Relaxed structures from a DFT study of H on N's site in GaAl7N8 (Cm)

They can include metastable forms and reference structures, such as a clean host or a free molecule. Learned potentials proposed many of the starting structures, and made any amorphous part.

A periodic cell (Al28Ga4HN31, charge +2), relaxed in r2SCAN:
64
Lattice="-5.0094 -6.2314 -5.3961 5.0094 -6.2314 5.3961 -5.0098 -6.2314 5.3975" pbc="T T T"
Al -5.019 -7.816 -2.699
Al -2.58 -6.239 -1.998
N -4.391 -9.358 -1.837
Al -2.502 -9.365 -1.801
N -4.418 -6.24 -1.788
Al -2.503 -3.116 -1.801
N -6.915 -12.471 0.01
N -6.968 -9.351 0.008
Ga -5.022 -9.368 -0.009
N -1.903 -9.353 0
H -1.984 -6.24 0.006
N -1.901 -3.127 -0.002
Ga -0.005 -0.008 0.003
Al -7.517 -10.913 0.893
N -4.398 -10.942 0.924
Al -2.508 -10.934 0.906
N 0.612 -10.882 0.928
N -4.393 -7.757 0.92
N 0.595 -7.834 0.927
N 0.594 -4.644 0.928
N 0.614 -1.596 0.928
Al -2.566 -7.969 1.01
Al -2.567 -4.511 1.007
N -6.909 -14.03 2.714
Al -5.006 -14.043 2.698
N -1.904 -14.034 2.702
N -6.907 -10.911 2.713
Al -5.005 -10.901 2.697
N -1.904 -10.91 2.701
Al -0.009 -10.894 2.698
Al -5.017 -7.79 2.722
N -1.898 -7.799 2.711
Al 0.004 -7.794 2.72
N -1.899 -4.683 2.709
Al 0.002 -4.687 2.721
N -4.419 -15.589 3.6
Al -2.518 -15.574 3.612
N -4.401 -12.472 3.553
Al -2.474 -12.472 3.581
N -4.418 -9.355 3.599
Al -2.517 -9.371 3.614
N 0.618 -9.353 3.561
N -4.388 -6.24 3.564
Al -2.502 -6.241 3.613
N 0.59 -6.24 3.598
Al 2.494 -6.24 3.594
Al -5.004 -15.601 5.396
Ga -4.745 -12.471 5.397
N -1.927 -12.471 5.403
Al -0.015 -12.473 5.4
N -1.958 -9.36 5.406
Al -5.002 -9.339 5.394
Ga -0.01 -9.343 5.389
Al 0.003 -6.24 5.401
N 3.054 -6.241 5.391
Al -2.488 -14.04 6.319
N 0.615 -10.956 6.316
Al -2.489 -10.904 6.319
Al -2.506 -7.797 6.289
N 0.612 -7.768 6.323
Al 2.501 -7.78 6.303
N -1.902 -14.029 8.102
N -1.903 -10.915 8.101
Al -0.009 -10.922 8.118

A periodic cell (Al28Ga4HN31), relaxed in r2SCAN:
64
Lattice="-5.0094 -6.2314 -5.3961 5.0094 -6.2314 5.3961 -5.0098 -6.2314 5.3975" pbc="T T T"
Al -5.022 -7.836 -2.697
Al -2.558 -6.173 -1.875
Al -7.516 -9.372 -1.807
N -4.381 -9.381 -1.837
Al -2.487 -9.366 -1.786
N -4.45 -6.288 -1.818
Al -2.463 -3.175 -1.772
H -2.768 -5.155 -0.636
N -6.935 -9.36 -0.013
Ga -4.977 -9.359 0.007
N -1.872 -9.391 0.01
Al -4.987 -6.241 0.006
N -1.857 -3.073 0.03
Ga 0.011 -0.036 0.012
Ga -0.162 -6.331 0.068
N -4.37 -10.956 0.928
Al -7.488 -10.92 0.883
Al -2.487 -10.932 0.923
N 0.633 -10.913 0.936
N -4.304 -7.753 0.916
N 0.595 -4.696 0.92
Al -2.533 -4.611 0.881
N 0.635 -1.618 0.936
Al -2.398 -7.855 0.952
N 0.648 -7.887 0.961
N -6.857 -10.909 2.638
N -6.912 -14.008 2.746
Al -5.004 -14.033 2.736
N -1.912 -14.044 2.714
Al -4.978 -10.933 2.711
N -1.9 -10.934 2.724
Al 0 -10.936 2.712
Al -4.975 -7.81 2.706
N -1.861 -7.835 2.75
Al 0.042 -7.836 2.736
N -1.899 -4.703 2.675
Al 0.009 -4.712 2.702
N -4.411 -15.604 3.614
N -4.405 -12.486 3.613
Al -2.5 -12.493 3.639
N -4.397 -9.369 3.605
Al -2.501 -9.383 3.624
N 0.643 -9.396 3.592
N -4.371 -6.258 3.574
Al -2.476 -6.26 3.598
N 0.608 -6.263 3.611
Al 2.514 -6.266 3.604
Al -4.974 -15.618 5.417
N -1.879 -12.495 5.424
Al -4.979 -9.374 5.411
N -1.961 -9.381 5.431
Ga -0.006 -9.374 5.423
N -1.889 -6.255 5.399
Al 0.017 -6.251 5.41
N 3.068 -6.247 5.407
Al -2.485 -14.048 6.317
Al -2.515 -10.956 6.318
Al -2.49 -7.803 6.321
N 0.611 -7.776 6.342
Al 2.509 -7.789 6.32
N 0.59 -10.956 6.374
N -1.87 -14.052 8.108
N -1.907 -10.93 8.117
Al -0.009 -10.933 8.135

A periodic cell (Al28Ga4HN31, charge -2), relaxed in r2SCAN:
64
Lattice="-5.0094 -6.2314 -5.3961 5.0094 -6.2314 5.3961 -5.0098 -6.2314 5.3975" pbc="T T T"
Al -4.993 -7.799 -2.716
N -4.382 -9.354 -1.853
N -4.44 -6.232 -1.861
Al -2.49 -9.32 -1.797
Al -2.49 -3.143 -1.797
Al -2.458 -6.229 -1.678
Ga -0.128 -6.226 -0.115
N -1.969 -12.464 0.006
Ga -5.029 -9.359 -0.018
N -6.975 -9.347 -0.007
N -1.917 -9.26 0.017
Al -0.003 -9.295 0.001
Al -4.875 -6.234 0.002
N -1.916 -3.203 0.015
Al -0.003 -3.169 0.002
Al -7.522 -10.906 0.894
N -4.397 -10.937 0.896
Al -2.506 -10.864 0.907
N 0.601 -10.862 0.89
N 0.667 -7.822 0.911
Al -2.552 -7.596 0.912
Al -2.543 -4.881 0.902
N 0.671 -4.638 0.915
N 0.602 -1.602 0.891
N -4.467 -7.818 0.952
H -1.427 -6.24 1.169
N -6.907 -14.019 2.675
Al -5.001 -13.995 2.69
N -1.873 -14.045 2.684
N -6.909 -10.906 2.671
Al -5.003 -10.933 2.691
N -1.874 -10.884 2.685
Al 0.016 -10.897 2.679
Al -5.023 -7.807 2.717
Al -0.022 -7.783 2.656
Al -0.02 -4.682 2.657
N -1.92 -4.629 2.746
N -1.922 -7.84 2.751
N -4.249 -12.464 3.435
N 0.628 -9.342 3.542
N -4.431 -15.558 3.597
Al -2.526 -15.562 3.594
Al -2.412 -12.464 3.578
N -4.431 -9.371 3.599
Al -2.526 -9.368 3.599
N -4.393 -6.233 3.555
Al -2.487 -6.233 3.571
N 0.576 -6.233 3.584
Al 2.477 -6.232 3.597
N -1.832 -12.464 5.391
N -1.963 -9.35 5.392
Ga -0.017 -9.34 5.378
N -1.912 -6.232 5.394
Al -0.002 -6.233 5.384
Ga 4.997 -6.232 5.389
Al -2.475 -14.001 6.297
Al -2.472 -10.926 6.299
N 0.547 -10.883 6.346
Al -2.512 -7.789 6.292
N 0.612 -7.76 6.292
Al 2.503 -7.833 6.302
N -1.907 -14.018 8.126
N -1.905 -10.908 8.128
Al -0.011 -10.89 8.112

A periodic cell (Al28Ga4HN31, charge -4), relaxed in r2SCAN:
64
Lattice="-5.0094 -6.2314 -5.3961 5.0094 -6.2314 5.3961 -5.0098 -6.2314 5.3975" pbc="T T T"
Al -5.002 -7.795 -2.718
N -4.484 -6.231 -1.892
N -4.38 -9.335 -1.82
Al -2.481 -9.299 -1.769
Al -2.479 -3.169 -1.768
Al -2.498 -6.158 -1.627
H -1.533 -7.245 -0.579
N -1.971 -12.461 0.02
Ga -5.024 -9.356 0.01
N -1.932 -9.392 0.049
N -6.973 -9.329 -0.028
Al -0.03 -9.282 0.018
Al -4.797 -6.231 0.003
Al -0.019 -3.167 0.023
N -1.912 -3.07 0.031
Ga -0.332 -6.107 0.066
Al -2.441 -4.934 0.751
N -4.416 -10.955 0.929
Al -7.53 -10.892 0.853
Al -2.526 -10.904 0.93
N 0.597 -10.859 0.887
N 0.686 -7.844 0.949
Al -2.483 -7.599 0.878
N 0.603 -1.585 0.888
N -4.449 -7.83 0.97
N 0.76 -4.531 1.004
N -6.931 -14.009 2.63
N -6.917 -10.874 2.594
Al -5.038 -13.976 2.726
N -1.891 -14.025 2.7
Al -5.037 -10.946 2.741
N -1.896 -10.903 2.707
Al 0.001 -10.895 2.678
Al -5.018 -7.811 2.722
Al -0.006 -7.783 2.667
Al -0.004 -4.66 2.678
N -1.894 -4.615 2.729
N -1.893 -7.864 2.769
N -4.304 -12.468 3.518
Al -2.472 -6.229 3.497
Al -2.526 -15.561 3.578
N -4.435 -15.55 3.61
Al -2.451 -12.467 3.631
N -4.426 -9.37 3.615
Al -2.522 -9.377 3.612
N 0.632 -9.348 3.556
N -4.385 -6.233 3.552
N 0.591 -6.226 3.604
Al 2.495 -6.227 3.611
N -1.809 -12.459 5.419
N -1.934 -9.347 5.39
Ga 0.011 -9.343 5.399
N -1.923 -6.227 5.351
Al -0.019 -6.23 5.396
Ga 4.995 -6.227 5.388
Al -2.474 -13.999 6.309
Al -2.427 -10.906 6.328
Al -2.516 -7.787 6.271
Al 2.492 -7.798 6.319
N 0.601 -7.74 6.319
N 0.578 -10.877 6.359
N -1.9 -14.016 8.138
Al 0.014 -10.885 8.111
N -1.874 -10.905 8.154

A periodic cell (Al28Ga4HN31, charge -3, atomic moments summing to 0.4 μB), relaxed in r2SCAN:
64
Lattice="-5.0094 -6.2314 -5.3961 5.0094 -6.2314 5.3961 -5.0098 -6.2314 5.3975" pbc="T T T"
Al -5.013 -7.793 -2.713
N -4.488 -6.227 -1.881
N -4.389 -9.334 -1.819
Al -2.487 -9.314 -1.779
Al -2.485 -3.152 -1.776
Al -2.528 -6.242 -1.629
H -1.469 -7.257 -0.599
Al -5.024 -12.464 0.003
N -1.972 -12.469 0.017
Ga -0.017 -12.448 -0.004
Ga -5.03 -9.356 0.011
N -1.934 -9.399 0.038
N -6.979 -9.342 -0.008
Al -0.029 -9.283 0.017
Al -4.833 -6.234 0.002
N -1.907 -3.096 0.021
Al -0.002 -3.147 0.022
Ga -0.221 -6.125 0.065
Al -2.513 -7.637 0.804
Al -2.434 -4.88 0.785
N -4.421 -10.952 0.932
Al -7.528 -10.906 0.894
Al -2.529 -10.911 0.926
N 0.599 -10.852 0.899
N 0.672 -7.816 0.946
N 0.598 -1.576 0.896
N -4.456 -7.822 0.967
N 0.758 -4.533 0.995
N -6.936 -14.021 2.63
Al -5.038 -13.977 2.735
N -1.901 -14.029 2.705
N -6.919 -10.915 2.668
Al -5.026 -10.934 2.735
N -1.902 -10.897 2.703
Al -0.006 -10.892 2.683
Al -5.018 -7.803 2.723
N -1.899 -7.818 2.703
Al -0.002 -7.778 2.675
Al 0.005 -4.656 2.683
N -1.896 -4.637 2.717
N -4.324 -12.452 3.548
Al -2.479 -6.226 3.533
N -4.433 -15.551 3.612
Al -2.527 -15.572 3.587
Al -2.458 -12.46 3.63
N -4.423 -9.358 3.612
Al -2.517 -9.349 3.582
N 0.627 -9.342 3.555
N -4.384 -6.229 3.558
N 0.591 -6.223 3.605
Al 2.496 -6.227 3.604
N -1.816 -12.456 5.415
N -1.934 -9.334 5.369
Ga 0.011 -9.339 5.4
N -1.92 -6.226 5.367
Al -2.475 -13.994 6.307
Al -2.424 -10.897 6.316
Al -2.52 -7.787 6.271
Al 2.494 -7.808 6.317
N 0.603 -7.742 6.327
N 0.592 -10.885 6.351
N -1.902 -14.019 8.132
N -1.874 -10.905 8.141
Al 0.016 -10.884 8.11

A periodic cell (Al28Ga4HN31, charge -1, atomic moments summing to 0.5 μB), relaxed in r2SCAN:
64
Lattice="-5.0094 -6.2314 -5.3961 5.0094 -6.2314 5.3961 -5.0098 -6.2314 5.3975" pbc="T T T"
Al -4.994 -7.836 -2.687
Al -7.517 -9.379 -1.816
N -4.375 -9.388 -1.834
Al -2.483 -9.352 -1.772
N -4.412 -6.299 -1.798
Al -2.463 -6.164 -1.767
Al -2.467 -3.22 -1.738
H -2.86 -5.006 -0.715
Ga -0.151 -6.27 -0.055
N -1.941 -12.476 0.021
N -6.967 -9.365 -0.017
Ga -5.012 -9.382 0.001
Al 0.014 -9.353 0.023
N -1.896 -9.33 0.033
Al -4.965 -6.258 0.031
Ga 0.011 -0.033 0.018
N -1.85 -3.109 0.064
N -4.363 -10.962 0.909
Al -7.497 -10.926 0.883
Al -2.479 -10.908 0.924
N 0.624 -10.897 0.932
N -4.414 -7.815 0.948
N 0.624 -7.838 0.935
Al -2.538 -4.763 0.865
N 0.626 -4.694 0.925
N 0.641 -1.615 0.937
Al -2.504 -7.756 0.977
N -6.838 -10.912 2.617
N -1.879 -14.057 2.715
N -6.894 -14.012 2.742
Al -4.987 -14.033 2.719
Al -4.962 -10.94 2.694
N -1.869 -10.926 2.721
Al 0.028 -10.946 2.723
Al -5.016 -7.831 2.728
Al 0.029 -7.83 2.717
N -1.889 -4.702 2.693
Al 0.011 -4.715 2.695
N -1.868 -7.845 2.759
N -4.309 -12.49 3.522
N -4.415 -15.602 3.616
Al -2.447 -12.496 3.619
N -4.396 -9.382 3.615
Al -2.496 -9.386 3.628
N 0.642 -9.388 3.58
N -4.382 -6.266 3.576
Al -2.48 -6.263 3.584
N 0.602 -6.266 3.61
Al 2.502 -6.27 3.616
N -1.869 -12.497 5.423
Al -4.981 -9.386 5.425
N -1.959 -9.377 5.433
Ga -0.002 -9.381 5.417
N -1.89 -6.258 5.395
Al 0.019 -6.259 5.407
Al -2.497 -14.043 6.319
Al -2.495 -10.956 6.325
Al -2.484 -7.799 6.329
N 0.622 -7.785 6.326
Al 2.523 -7.813 6.326
N 0.556 -10.945 6.382
N -1.905 -14.067 8.133
N -1.91 -10.932 8.14
Al -0.014 -10.932 8.139

A periodic cell (Al28Ga4HN31, charge +1, atomic moments summing to 0.5 μB), relaxed in r2SCAN:
64
Lattice="-5.0094 -6.2314 -5.3961 5.0094 -6.2314 5.3961 -5.0098 -6.2314 5.3975" pbc="T T T"
Al -5.027 -7.82 -2.702
Al -2.6 -6.188 -1.955
Al -7.52 -9.357 -1.798
N -4.387 -9.366 -1.842
Al -2.497 -9.359 -1.797
N -4.453 -6.248 -1.816
Al -2.48 -3.114 -1.804
H -2.379 -5.803 -0.275
Al -5.003 -12.471 0.011
N -6.934 -9.358 -0.01
Ga -4.984 -9.357 -0.002
N -1.88 -9.387 0.001
Al -4.996 -6.234 0
N -1.894 -3.1 -0.001
Ga 0 -0.023 0.002
Ga 0.042 -6.338 0.068
Al -7.5 -10.91 0.886
N -4.39 -10.946 0.934
Al -2.503 -10.937 0.918
N 0.625 -10.906 0.93
N -4.312 -7.743 0.912
N 0.594 -4.682 0.917
Al -2.576 -4.538 0.938
N 0.614 -1.612 0.927
Al -2.442 -7.926 0.989
N 0.677 -7.911 0.972
N -6.92 -14.003 2.736
Al -5.011 -14.029 2.724
N -1.914 -14.038 2.704
N -6.896 -10.895 2.682
Al -4.997 -10.92 2.717
N -1.91 -10.919 2.714
Al -0.016 -10.905 2.699
Al -4.979 -7.793 2.708
N -1.873 -7.821 2.747
Al 0.031 -7.817 2.733
N -1.904 -4.694 2.674
Al 0.004 -4.698 2.702
N -4.414 -15.594 3.605
N -4.406 -12.479 3.601
Al -2.491 -12.483 3.617
N -4.411 -9.359 3.6
Al -2.515 -9.379 3.624
N 0.634 -9.374 3.582
N -4.375 -6.24 3.565
Al -2.487 -6.246 3.606
N 0.598 -6.247 3.606
Al 2.505 -6.243 3.596
Al -4.979 -15.618 5.406
N -1.888 -12.485 5.412
Al -4.996 -9.367 5.4
N -1.967 -9.369 5.421
Ga -0.022 -9.345 5.404
N -1.9 -6.245 5.405
N 3.057 -6.244 5.396
Al -2.459 -14.045 6.315
Al -2.504 -10.937 6.314
N 0.589 -10.939 6.335
Al -2.507 -7.8 6.306
N 0.603 -7.766 6.336
Al 2.497 -7.782 6.308
N -1.867 -14.024 8.101
N -1.907 -10.915 8.107
Al -0.012 -10.921 8.12

A periodic cell (Al28Ga4HN31, charge +2), relaxed in r2SCAN:
64
Lattice="-5.0094 -6.2314 -5.3961 5.0094 -6.2314 5.3961 -5.0098 -6.2314 5.3975" pbc="T T T"
Al -5.016 -7.792 -2.691
Al -7.517 -9.352 -1.817
N -4.382 -9.341 -1.844
Al -2.494 -9.35 -1.825
N -4.41 -6.232 -1.807
Al -2.502 -6.241 -1.799
Al -2.477 -3.102 -1.797
N -1.962 -12.445 0.005
N -1.909 -9.351 0.004
N -6.976 -9.338 -0.006
Ga -4.983 -9.312 -0.022
Al -5.004 -6.229 0.018
N -1.952 -6.232 -0.002
Ga -0.005 -6.208 -0.002
N -1.897 -3.111 0
Al -7.117 -10.91 0.903
N -4.445 -10.934 0.92
Al -2.533 -10.895 0.906
H 0.495 -10.919 0.903
N -4.392 -7.753 0.925
Al -2.505 -7.774 0.918
N 0.617 -7.83 0.927
Al -2.496 -4.667 0.905
N 0.621 -4.638 0.924
N 0.622 -1.57 0.928
N -6.9 -14.015 2.701
Al -5.003 -14.005 2.681
N -1.897 -14.026 2.704
N -6.904 -10.908 2.715
Al -4.976 -10.903 2.738
N -1.903 -10.898 2.689
Al -5.007 -7.793 2.697
N -1.898 -7.787 2.702
Al -0.005 -7.784 2.702
N -1.894 -4.667 2.701
Al 0.004 -4.671 2.698
Al -0.062 -10.904 2.879
N 0.634 -9.344 3.542
N -4.415 -15.58 3.592
N -4.38 -12.467 3.562
Al -2.492 -12.479 3.604
N -4.412 -9.339 3.602
Al -2.516 -9.326 3.599
N -4.377 -6.215 3.567
Al -2.476 -6.222 3.585
N 0.6 -6.233 3.588
Al 2.496 -6.222 3.57
Al -5.077 -15.414 5.298
Ga -5.072 -6.359 5.317
N -1.897 -12.464 5.396
Al -5.005 -9.357 5.399
N -1.953 -9.346 5.392
Ga -0.005 -9.347 5.409
Al 0.038 -6.259 5.374
N -1.893 -6.245 5.391
Al -2.495 -14.006 6.31
Al -2.496 -10.909 6.298
N 0.62 -10.933 6.315
Al -2.488 -7.794 6.307
N 0.627 -7.761 6.308
Al 2.512 -7.805 6.311
N -1.892 -14.013 8.099
N -1.894 -10.905 8.093
Al -0.004 -10.901 8.083

A periodic cell (Al28Ga4HN31), relaxed in r2SCAN:
64
Lattice="-5.0094 -6.2314 -5.3961 5.0094 -6.2314 5.3961 -5.0098 -6.2314 5.3975" pbc="T T T"
Al -5.018 -7.79 -2.742
N -4.399 -9.355 -1.882
Al -7.527 -9.369 -1.828
Al -2.51 -9.369 -1.839
Al -2.493 -6.259 -1.802
N -4.404 -6.228 -1.844
Al -2.5 -3.145 -1.808
Al -0.064 -9.444 -0.062
N -6.938 -12.444 0.014
Ga -0.084 -12.298 -0.012
N -6.954 -9.362 -0.035
Ga -4.992 -9.351 -0.039
N -1.958 -9.359 -0.026
N -1.964 -6.259 -0.002
Al -5.014 -6.242 -0.021
N -1.915 -3.138 -0.006
N -4.416 -10.946 0.911
Al -2.505 -10.94 0.867
N 0.578 -7.913 0.891
N -4.412 -7.771 0.895
Al -2.52 -7.808 0.901
Al -2.513 -4.69 0.889
N 0.594 -4.662 0.895
N 0.581 -1.546 0.881
Al -7.304 -10.878 0.983
H 1.269 -10.31 1.565
N -6.916 -14.035 2.687
Al -5.015 -14.037 2.691
N -1.905 -14.045 2.678
Al -4.946 -10.93 2.723
N -1.878 -10.908 2.669
Al 0.03 -10.891 2.69
Al -5.023 -7.809 2.685
N -1.913 -7.799 2.694
Al -0.019 -7.816 2.686
N -1.916 -4.688 2.684
Al -0.021 -4.688 2.673
N -6.81 -10.949 2.778
N -4.407 -6.258 3.518
N -4.423 -15.609 3.567
N -4.358 -12.5 3.555
Al -2.473 -12.488 3.574
N -4.402 -9.356 3.583
Al -2.51 -9.35 3.58
N 0.6 -9.345 3.588
Al 2.466 -6.266 3.553
Al -2.523 -6.237 3.592
N 0.558 -6.249 3.563
N 2.941 -6.283 5.347
Ga -5.022 -12.504 5.38
N -1.914 -12.486 5.381
N -1.987 -9.351 5.39
Ga -0.037 -9.357 5.405
Al -5.017 -9.334 5.375
Al 0.01 -6.251 5.38
Al -2.527 -14.057 6.278
N 0.6 -10.953 6.293
Al -2.522 -10.925 6.28
Al -2.541 -7.78 6.289
N 0.584 -7.775 6.314
Al 2.483 -7.82 6.279
N -1.92 -14.056 8.067
N -1.917 -10.934 8.073
Al -0.013 -10.942 8.07

A periodic cell (Al28Ga4HN31, charge -2), relaxed in r2SCAN:
64
Lattice="-5.0094 -6.2314 -5.3961 5.0094 -6.2314 5.3961 -5.0098 -6.2314 5.3975" pbc="T T T"
Al -5.019 -7.759 -2.727
N -4.388 -9.335 -1.885
N -4.442 -6.158 -1.873
Al -2.498 -9.345 -1.818
Al -2.528 -6.214 -1.835
Al -2.513 -3.148 -1.826
Ga -4.958 -9.361 -0.023
N -6.892 -9.348 -0.033
N -1.973 -9.308 -0.037
N -1.994 -6.221 -0.013
Ga -0.036 -6.248 -0.002
N -1.914 -3.128 -0.004
Al -0.013 -3.089 -0.012
Al -0.026 -9.531 0.211
Al -7.492 -10.937 0.844
N -4.334 -10.938 0.915
Al -2.368 -10.904 0.921
Al -2.523 -7.792 0.89
N 0.596 -7.81 0.908
N -4.41 -7.744 0.89
Al -2.523 -4.667 0.903
N 0.593 -4.639 0.903
N 0.605 -1.575 0.905
H 1.177 -10.061 1.467
Al -0.117 -10.771 2.59
N -6.918 -14.015 2.694
N -1.91 -14.035 2.71
N -6.858 -10.933 2.693
Al -4.967 -10.923 2.686
Al -5.029 -7.794 2.678
N -1.915 -7.802 2.691
Al -0.009 -7.813 2.692
N -1.905 -4.678 2.693
Al -0.003 -4.674 2.689
Al -5.018 -14.055 2.753
N -2.025 -10.91 2.808
N -4.387 -6.269 3.496
Al -2.528 -15.599 3.611
N -4.409 -12.491 3.576
Al -2.525 -12.487 3.624
N -4.444 -9.34 3.59
Al -2.553 -9.335 3.618
N 0.599 -9.319 3.638
Al 2.508 -6.254 3.591
Al -2.503 -6.241 3.603
N 0.601 -6.233 3.569
N -4.437 -15.618 3.677
N -1.914 -12.481 5.413
Al -0.008 -12.441 5.364
N -1.984 -9.347 5.419
Ga -0.028 -9.33 5.431
N -1.796 -6.286 5.366
N 3.021 -6.268 5.372
Al 0.086 -6.247 5.402
Ga -4.876 -18.459 5.474
Al -2.52 -14.064 6.291
Al -2.521 -10.92 6.3
N 0.593 -10.933 6.327
Al -2.512 -7.765 6.295
Al 2.519 -7.793 6.296
N 0.626 -7.775 6.377
N -1.916 -14.045 8.079
N -1.906 -10.918 8.091
Al 0 -10.929 8.125

A periodic cell (Al28Ga4HN31, charge -2, atomic moments summing to 0.8 μB), relaxed in r2SCAN:
64
Lattice="-5.0094 -6.2314 -5.3961 5.0094 -6.2314 5.3961 -5.0098 -6.2314 5.3975" pbc="T T T"
Al -5.007 -7.775 -2.718
N -4.387 -9.352 -1.859
Al -2.494 -9.342 -1.811
N -4.432 -6.242 -1.763
Al -2.533 -6.222 -1.822
Al -2.514 -3.144 -1.818
Al 0.019 -9.465 0.045
N -6.928 -9.354 -0.02
Ga -4.992 -9.359 -0.008
N -1.937 -9.315 -0.021
N -1.979 -6.225 -0.007
Ga -0.025 -6.234 -0.017
N -1.917 -3.131 -0.004
Al -0.007 -3.103 -0.008
Ga 0.07 -12.193 0.148
Al -7.587 -10.928 0.902
N -4.353 -10.938 0.915
Al -2.418 -10.911 0.901
N -4.405 -7.766 0.931
Al -2.512 -7.791 0.902
N 0.583 -7.801 0.892
Al -2.522 -4.672 0.905
N 0.598 -4.646 0.909
N 0.598 -1.613 0.91
H 1.114 -10 1.447
Al 0.019 -10.921 2.587
N -6.917 -14.011 2.694
Al -5.016 -14.015 2.7
N -1.901 -14.031 2.701
N -6.861 -10.923 2.714
Al -4.98 -10.911 2.688
N -1.93 -10.906 2.745
Al -5.02 -7.794 2.714
N -1.905 -7.798 2.7
Al -0.004 -7.816 2.687
N -1.904 -4.675 2.695
Al -0.004 -4.678 2.691
N -4.389 -6.26 3.534
N -4.422 -15.559 3.577
Al -2.522 -15.588 3.6
N -4.383 -12.469 3.556
Al -2.489 -12.472 3.604
N -4.419 -9.353 3.594
N 0.596 -9.356 3.6
Al -2.516 -9.35 3.603
Al -2.512 -6.236 3.609
N 0.592 -6.24 3.572
Al 2.503 -6.25 3.593
N -1.918 -12.476 5.415
Al -0.01 -12.469 5.417
N -1.974 -9.348 5.412
Ga -0.022 -9.348 5.412
N -1.852 -6.251 5.383
N 3.004 -6.262 5.375
Al 0.041 -6.233 5.392
Al -2.53 -14.057 6.294
Al -2.517 -10.913 6.305
N 0.595 -10.939 6.336
Al -2.535 -7.764 6.294
N 0.615 -7.762 6.327
Al 2.516 -7.794 6.291
N -1.917 -14.041 8.087
N -1.906 -10.914 8.098
Al 0.004 -10.922 8.136

A periodic cell (Al28Ga4HN31, charge -4), relaxed in r2SCAN:
64
Lattice="-5.0094 -6.2314 -5.3961 5.0094 -6.2314 5.3961 -5.0098 -6.2314 5.3975" pbc="T T T"
Al -5.011 -7.759 -2.738
N -4.4 -9.364 -1.875
Al -2.513 -9.333 -1.821
Al -2.564 -6.212 -1.842
Al -2.525 -3.161 -1.82
N -4.449 -6.276 -1.694
Al 0 -9.504 0.022
N -6.916 -9.367 -0.018
Ga -4.982 -9.384 -0.013
N -1.978 -9.274 -0.045
Ga -0.043 -6.255 -0.024
N -1.994 -6.224 -0.009
N -1.927 -3.154 -0.002
Al -0.017 -3.125 -0.005
Ga 0.215 -11.945 0.323
Al -7.626 -10.991 0.875
N -4.309 -10.939 0.916
Al -2.291 -10.924 0.901
N -4.422 -7.792 0.939
Al -2.537 -7.791 0.902
N 0.572 -7.813 0.878
Al -2.546 -4.682 0.911
N 0.591 -4.677 0.897
N 0.594 -1.69 0.919
H 1.057 -9.997 1.433
Al -0.007 -10.971 2.584
N -6.928 -14.002 2.687
Al -5.031 -14.01 2.678
N -1.907 -14.036 2.709
N -6.842 -10.918 2.719
Al -4.965 -10.915 2.671
Al -5.028 -7.811 2.717
N -1.904 -7.815 2.693
Al -0.009 -7.843 2.675
N -1.906 -4.679 2.691
Al -0.009 -4.689 2.677
N -1.976 -10.909 2.81
N -4.423 -15.527 3.538
N -4.367 -6.297 3.464
N 0.603 -6.252 3.525
Al -2.535 -15.598 3.611
N -4.397 -12.478 3.553
Al -2.504 -12.484 3.62
N -4.432 -9.364 3.6
Al -2.533 -9.351 3.622
N 0.588 -9.374 3.612
Al 2.51 -6.263 3.591
Al -2.518 -6.243 3.626
N -1.747 -6.294 5.348
N -1.935 -12.491 5.437
Ga -0.033 -9.355 5.424
N -1.982 -9.347 5.425
N 2.923 -6.292 5.359
Al 0.128 -6.246 5.374
Al -0.027 -12.49 5.457
Al -2.544 -14.088 6.293
Al -2.525 -10.915 6.311
N 0.627 -7.784 6.331
Al 2.525 -7.801 6.289
Al -2.564 -7.727 6.284
N 0.576 -10.946 6.355
N -1.927 -14.062 8.082
N -1.911 -10.915 8.102
Al 0.007 -10.936 8.19

A periodic cell (Al28Ga4HN31, charge -3, atomic moments summing to 0.5 μB), relaxed in r2SCAN:
64
Lattice="-5.0094 -6.2314 -5.3961 5.0094 -6.2314 5.3961 -5.0098 -6.2314 5.3975" pbc="T T T"
Al -5.017 -7.772 -2.723
N -4.399 -9.359 -1.873
Al -2.51 -9.341 -1.821
N -4.447 -6.234 -1.77
Al -2.548 -6.219 -1.836
Al -2.519 -3.16 -1.825
N -6.912 -9.37 -0.019
Ga -4.977 -9.379 -0.009
N -1.984 -9.286 -0.044
N -1.994 -6.225 -0.01
Ga -0.041 -6.249 -0.016
N -1.923 -3.145 -0.004
Al -0.017 -3.108 -0.007
Al -0.025 -9.502 0.107
Ga 0.186 -12.113 0.205
Al -7.586 -10.983 0.869
N -4.318 -10.943 0.917
Al -2.328 -10.914 0.907
N -4.421 -7.769 0.928
Al -2.535 -7.791 0.898
N 0.579 -7.806 0.892
Al -2.534 -4.678 0.909
N 0.59 -4.658 0.902
N 0.593 -1.635 0.916
H 1.104 -10.012 1.445
Al -0.04 -10.892 2.549
N -6.924 -14.012 2.689
Al -5.024 -14.033 2.709
N -1.91 -14.042 2.712
N -6.85 -10.931 2.709
Al -4.968 -10.921 2.679
Al -5.029 -7.799 2.713
N -1.913 -7.81 2.692
Al -0.011 -7.831 2.683
N -1.908 -4.684 2.694
Al -0.008 -4.688 2.686
N -1.986 -10.916 2.799
N -4.386 -6.273 3.515
N -4.434 -15.57 3.6
Al -2.534 -15.603 3.615
N -4.401 -12.486 3.562
Al -2.51 -12.487 3.62
N -4.433 -9.354 3.597
Al -2.536 -9.352 3.615
N 0.592 -9.359 3.611
Al 2.509 -6.262 3.594
Al -2.51 -6.247 3.619
N 0.603 -6.248 3.55
N -1.928 -12.492 5.426
Al -0.021 -12.472 5.414
N -1.984 -9.354 5.421
Ga -0.031 -9.351 5.417
N -1.77 -6.299 5.357
N 2.979 -6.284 5.368
Al 0.103 -6.249 5.39
Al -2.536 -14.082 6.294
Al -2.525 -10.923 6.306
N 0.584 -10.944 6.342
Al -2.538 -7.754 6.289
N 0.627 -7.787 6.347
Al 2.522 -7.801 6.293
N -1.922 -14.056 8.083
N -1.911 -10.919 8.096
Al -0.001 -10.931 8.152
